Relaxed structures from a DFT study of CO adsorbed on Si(111), with one H on each top Si atom

They can include metastable forms and reference structures, such as a clean host or a free molecule. Learned potentials proposed many of the starting structures, and made any amorphous part.

A slab (CH18OSi54), relaxed in r2SCAN+rVV10 with the first 27 atoms held:
74
Lattice="11.531 0 0 -5.7655 9.9862 0 0 0 27" pbc="T T F"
H 1.922 1.11 5
H 5.766 1.11 5
H 9.609 1.11 5
H 0 4.438 5
H 3.844 4.438 5
H 7.687 4.438 5
H -1.922 7.767 5
H 1.922 7.767 5
H 5.766 7.767 5
Si 1.922 1.11 6.496
Si 5.766 1.11 6.496
Si 9.609 1.11 6.496
Si 0 4.438 6.496
Si 3.844 4.438 6.496
Si 7.687 4.438 6.496
Si -1.922 7.767 6.496
Si 1.922 7.767 6.496
Si 5.766 7.767 6.496
Si 0 0 7.28
Si 3.844 0 7.28
Si 7.687 0 7.28
Si -1.922 3.329 7.28
Si 1.922 3.329 7.28
Si 5.766 3.329 7.28
Si -3.844 6.657 7.28
Si 0 6.657 7.28
Si 3.844 6.657 7.28
Si 0.001 0 9.628
Si 3.845 0.001 9.629
Si 7.687 -0.001 9.628
Si -1.921 3.329 9.629
Si 1.923 3.329 9.629
Si 5.766 3.33 9.63
Si -3.844 6.657 9.63
Si 0.001 6.657 9.629
Si 3.845 6.656 9.63
Si 0.001 2.219 10.416
Si 3.845 2.219 10.416
Si 7.688 2.218 10.413
Si -1.92 5.548 10.414
Si 1.923 5.547 10.417
Si 5.767 5.548 10.422
Si -3.842 8.877 10.414
Si 0 8.876 10.417
Si 3.844 8.876 10.413
Si 0.002 2.219 12.767
Si 3.845 2.22 12.768
Si 7.688 2.216 12.763
Si -1.919 5.548 12.765
Si 1.924 5.547 12.768
Si 5.767 5.547 12.777
Si -3.841 8.878 12.765
Si 0.001 8.876 12.769
Si 3.842 8.877 12.763
Si 1.924 1.109 13.529
Si 5.767 1.109 13.529
Si 9.611 1.109 13.527
Si 0.003 4.438 13.529
Si 3.844 4.437 13.536
Si 7.694 4.434 13.525
Si -1.921 7.766 13.53
Si 1.924 7.766 13.529
Si 5.766 7.772 13.524
H 1.924 1.108 15.025
H 5.77 1.111 15.025
H 9.609 1.108 15.023
H 0.001 4.438 15.025
H 3.839 4.434 15.031
H 7.709 4.419 15.02
H -1.924 7.764 15.026
H 1.927 7.767 15.025
H 5.761 7.793 15.019
C 6.3 5.853 17.155
O 7.233 6.394 17.477

A slab (CH18OSi54), relaxed in r2SCAN+rVV10 with the first 27 atoms held:
74
Lattice="11.531 0 0 -5.7655 9.9862 0 0 0 27" pbc="T T F"
H 1.922 1.11 5
H 5.766 1.11 5
H 9.609 1.11 5
H 0 4.438 5
H 3.844 4.438 5
H 7.687 4.438 5
H -1.922 7.767 5
H 1.922 7.767 5
H 5.766 7.767 5
Si 1.922 1.11 6.496
Si 5.766 1.11 6.496
Si 9.609 1.11 6.496
Si 0 4.438 6.496
Si 3.844 4.438 6.496
Si 7.687 4.438 6.496
Si -1.922 7.767 6.496
Si 1.922 7.767 6.496
Si 5.766 7.767 6.496
Si 0 0 7.28
Si 3.844 0 7.28
Si 7.687 0 7.28
Si -1.922 3.329 7.28
Si 1.922 3.329 7.28
Si 5.766 3.329 7.28
Si -3.844 6.657 7.28
Si 0 6.657 7.28
Si 3.844 6.657 7.28
Si 0.001 0 9.629
Si 3.844 0 9.629
Si 7.688 0 9.629
Si -1.921 3.329 9.629
Si 1.922 3.328 9.629
Si 5.766 3.329 9.63
Si -3.844 6.657 9.629
Si 0 6.659 9.628
Si 3.845 6.657 9.629
Si 0.001 2.219 10.416
Si 3.845 2.219 10.416
Si 7.688 2.219 10.416
Si -1.92 5.548 10.413
Si 1.922 5.548 10.413
Si 5.766 5.547 10.419
Si -3.843 8.876 10.416
Si 0.001 8.877 10.417
Si 3.845 8.876 10.416
Si 0.001 2.218 12.767
Si 3.845 2.218 12.767
Si 7.689 2.218 12.768
Si -1.919 5.549 12.763
Si 1.921 5.549 12.763
Si 5.767 5.546 12.772
Si -3.842 8.876 12.768
Si 0.001 8.878 12.768
Si 3.845 8.876 12.767
Si 1.923 1.109 13.53
Si 5.767 1.11 13.533
Si 9.611 1.109 13.53
Si 0.002 4.438 13.527
Si 3.842 4.437 13.525
Si 7.694 4.437 13.527
Si -1.92 7.766 13.529
Si 1.923 7.766 13.529
Si 5.767 7.767 13.529
H 1.923 1.108 15.025
H 5.767 1.111 15.028
H 9.612 1.108 15.025
H 0.002 4.44 15.023
H 3.826 4.436 15.021
H 7.706 4.437 15.022
H -1.919 7.763 15.025
H 1.925 7.763 15.025
H 5.766 7.768 15.024
C 5.743 4.667 17.258
O 5.75 5.778 17.441

A slab (CH18OSi54), relaxed in r2SCAN+rVV10 with the first 27 atoms held:
74
Lattice="11.531 0 0 -5.7655 9.9862 0 0 0 27" pbc="T T F"
H 1.922 1.11 5
H 5.766 1.11 5
H 9.609 1.11 5
H 0 4.438 5
H 3.844 4.438 5
H 7.687 4.438 5
H -1.922 7.767 5
H 1.922 7.767 5
H 5.766 7.767 5
Si 1.922 1.11 6.496
Si 5.766 1.11 6.496
Si 9.609 1.11 6.496
Si 0 4.438 6.496
Si 3.844 4.438 6.496
Si 7.687 4.438 6.496
Si -1.922 7.767 6.496
Si 1.922 7.767 6.496
Si 5.766 7.767 6.496
Si 0 0 7.28
Si 3.844 0 7.28
Si 7.687 0 7.28
Si -1.922 3.329 7.28
Si 1.922 3.329 7.28
Si 5.766 3.329 7.28
Si -3.844 6.657 7.28
Si 0 6.657 7.28
Si 3.844 6.657 7.28
Si 0 0 9.629
Si 3.844 0 9.629
Si 7.687 0 9.628
Si -1.921 3.329 9.629
Si 1.922 3.329 9.629
Si 5.766 3.329 9.63
Si -3.844 6.657 9.63
Si 0.001 6.657 9.629
Si 3.844 6.657 9.629
Si 0.001 2.219 10.416
Si 3.844 2.219 10.417
Si 7.688 2.219 10.414
Si -1.921 5.548 10.416
Si 1.923 5.548 10.417
Si 5.766 5.548 10.419
Si -3.843 8.876 10.416
Si 0 8.876 10.415
Si 3.844 8.877 10.413
Si 0.001 2.219 12.767
Si 3.845 2.22 12.768
Si 7.688 2.217 12.764
Si -1.92 5.548 12.767
Si 1.924 5.547 12.768
Si 5.766 5.548 12.772
Si -3.842 8.877 12.767
Si 0.001 8.876 12.766
Si 3.842 8.877 12.763
Si 1.924 1.109 13.53
Si 5.767 1.109 13.529
Si 9.611 1.109 13.528
Si 0.002 4.438 13.53
Si 3.845 4.438 13.534
Si 7.691 4.435 13.526
Si -1.92 7.766 13.529
Si 1.923 7.766 13.529
Si 5.765 7.77 13.525
H 1.923 1.108 15.026
H 5.769 1.109 15.025
H 9.609 1.107 15.023
H 0.001 4.438 15.025
H 3.844 4.437 15.029
H 7.697 4.425 15.022
H -1.917 7.767 15.024
H 1.925 7.769 15.024
H 5.756 7.782 15.02
C 6.82 6.188 17.299
O -3.764 6.796 17.34
